Relaxed structures: Zr4GaSi

Hydrostatic pressure was applied to Zr4GaSi. The atoms and the lattice relaxed at each pressure.

Zr4GaSi (I422), relaxed in PBEsol (our DFT code):
{"group": "I422", "cell": {"a": 6.578, "c": 5.344}, "sites": [["Ga", "2a", 0, 0, 0], ["Si", "2b", 0, 0, 0.5], ["Zr", "8j", 0.1554, 0.3446, 0.75]]}

Zr4GaSi (I422), relaxed in optPBE-vdW (VASP):
{"group": "I422", "cell": {"a": 6.675, "c": 5.408}, "sites": [["Ga", "2a", 0, 0, 0], ["Si", "2b", 0, 0, 0.5], ["Zr", "8j", 0.1555, 0.3445, 0.75]]}

Zr4GaSi (I422), relaxed in r2SCAN+SOC (our DFT code):
{"group": "I422", "cell": {"a": 6.662, "c": 5.373}, "sites": [["Ga", "2a", 0, 0, 0], ["Si", "2b", 0, 0, 0.5], ["Zr", "8j", 0.1555, 0.3445, 0.75]]}

Zr4GaSi (I422), relaxed in HSE06 (our DFT code):
{"group": "I422", "cell": {"a": 6.674, "c": 5.341}, "sites": [["Ga", "2a", 0, 0, 0], ["Si", "2b", 0, 0, 0.5], ["Zr", "8j", 0.1552, 0.3448, 0.75]]}

Zr4GaSi (I422), relaxed in HSE12 (our DFT code):
{"group": "I422", "cell": {"a": 6.683, "c": 5.328}, "sites": [["Ga", "2a", 0, 0, 0], ["Si", "2b", 0, 0, 0.5], ["Zr", "8j", 0.1551, 0.3449, 0.75]]}

Zr4GaSi (I422), at 1.5 GPa, relaxed in r2SCAN (our DFT code):
{"group": "I422", "cell": {"a": 6.633, "c": 5.356}, "sites": [["Ga", "2a", 0, 0, 0], ["Si", "2b", 0, 0, 0.5], ["Zr", "8j", 0.1554, 0.3446, 0.75]]}

Zr4GaSi (I422), at 1.5 GPa, relaxed in PBEsol (our DFT code):
{"group": "I422", "cell": {"a": 6.549, "c": 5.327}, "sites": [["Ga", "2a", 0, 0, 0], ["Si", "2b", 0, 0, 0.5], ["Zr", "8j", 0.1552, 0.3448, 0.75]]}

Zr4GaSi (I422), at 1.5 GPa, relaxed in optPBE-vdW (VASP):
{"group": "I422", "cell": {"a": 6.644, "c": 5.389}, "sites": [["Ga", "2a", 0, 0, 0], ["Si", "2b", 0, 0, 0.5], ["Zr", "8j", 0.1553, 0.3447, 0.75]]}

Zr4GaSi (I422), at 1.5 GPa, relaxed in r2SCAN+SOC (our DFT code):
{"group": "I422", "cell": {"a": 6.633, "c": 5.355}, "sites": [["Ga", "2a", 0, 0, 0], ["Si", "2b", 0, 0, 0.5], ["Zr", "8j", 0.1553, 0.3447, 0.75]]}

Zr4GaSi (I422), at 1.5 GPa, relaxed in HSE06 (our DFT code):
{"group": "I422", "cell": {"a": 6.644, "c": 5.325}, "sites": [["Ga", "2a", 0, 0, 0], ["Si", "2b", 0, 0, 0.5], ["Zr", "8j", 0.155, 0.345, 0.75]]}

Zr4GaSi (I422), at 1.5 GPa, relaxed in HSE12 (our DFT code):
{"group": "I422", "cell": {"a": 6.653, "c": 5.311}, "sites": [["Ga", "2a", 0, 0, 0], ["Si", "2b", 0, 0, 0.5], ["Zr", "8j", 0.155, 0.345, 0.75]]}

Zr4GaSi (I422), at 3 GPa, relaxed in r2SCAN (our DFT code):
{"group": "I422", "cell": {"a": 6.605, "c": 5.339}, "sites": [["Ga", "2a", 0, 0, 0], ["Si", "2b", 0, 0, 0.5], ["Zr", "8j", 0.1552, 0.3448, 0.75]]}

Zr4GaSi (I422), at 3 GPa, relaxed in PBEsol (our DFT code):
{"group": "I422", "cell": {"a": 6.523, "c": 5.311}, "sites": [["Ga", "2a", 0, 0, 0], ["Si", "2b", 0, 0, 0.5], ["Zr", "8j", 0.1551, 0.3449, 0.75]]}

Zr4GaSi (I422), at 3 GPa, relaxed in optPBE-vdW (VASP):
{"group": "I422", "cell": {"a": 6.615, "c": 5.37}, "sites": [["Ga", "2a", 0, 0, 0], ["Si", "2b", 0, 0, 0.5], ["Zr", "8j", 0.1552, 0.3448, 0.75]]}

Zr4GaSi (I422), at 3 GPa, relaxed in r2SCAN+SOC (our DFT code):
{"group": "I422", "cell": {"a": 6.605, "c": 5.338}, "sites": [["Ga", "2a", 0, 0, 0], ["Si", "2b", 0, 0, 0.5], ["Zr", "8j", 0.1551, 0.3449, 0.75]]}

Zr4GaSi (I422), at 3 GPa, relaxed in HSE06 (our DFT code):
{"group": "I422", "cell": {"a": 6.615, "c": 5.309}, "sites": [["Ga", "2a", 0, 0, 0], ["Si", "2b", 0, 0, 0.5], ["Zr", "8j", 0.1549, 0.3451, 0.75]]}

Zr4GaSi (I422), at 3 GPa, relaxed in HSE12 (our DFT code):
{"group": "I422", "cell": {"a": 6.624, "c": 5.296}, "sites": [["Ga", "2a", 0, 0, 0], ["Si", "2b", 0, 0, 0.5], ["Zr", "8j", 0.1548, 0.3452, 0.75]]}

Zr4GaSi (I422), at 6 GPa, relaxed in r2SCAN (our DFT code):
{"group": "I422", "cell": {"a": 6.552, "c": 5.308}, "sites": [["Ga", "2a", 0, 0, 0], ["Si", "2b", 0, 0, 0.5], ["Zr", "8j", 0.1548, 0.3452, 0.75]]}

Zr4GaSi (I422), at 6 GPa, relaxed in PBEsol (our DFT code):
{"group": "I422", "cell": {"a": 6.472, "c": 5.28}, "sites": [["Ga", "2a", 0, 0, 0], ["Si", "2b", 0, 0, 0.5], ["Zr", "8j", 0.1547, 0.3453, 0.75]]}

Zr4GaSi (I422), at 6 GPa, relaxed in optPBE-vdW (VASP):
{"group": "I422", "cell": {"a": 6.561, "c": 5.336}, "sites": [["Ga", "2a", 0, 0, 0], ["Si", "2b", 0, 0, 0.5], ["Zr", "8j", 0.1549, 0.3451, 0.75]]}

Zr4GaSi (I422), at 6 GPa, relaxed in r2SCAN+SOC (our DFT code):
{"group": "I422", "cell": {"a": 6.551, "c": 5.307}, "sites": [["Ga", "2a", 0, 0, 0], ["Si", "2b", 0, 0, 0.5], ["Zr", "8j", 0.1548, 0.3452, 0.75]]}

Zr4GaSi (I422), at 6 GPa, relaxed in HSE06 (our DFT code):
{"group": "I422", "cell": {"a": 6.559, "c": 5.281}, "sites": [["Ga", "2a", 0, 0, 0], ["Si", "2b", 0, 0, 0.5], ["Zr", "8j", 0.1545, 0.3455, 0.75]]}

Zr4GaSi (I422), at 6 GPa, relaxed in HSE12 (our DFT code):
{"group": "I422", "cell": {"a": 6.568, "c": 5.269}, "sites": [["Ga", "2a", 0, 0, 0], ["Si", "2b", 0, 0, 0.5], ["Zr", "8j", 0.1544, 0.3456, 0.75]]}
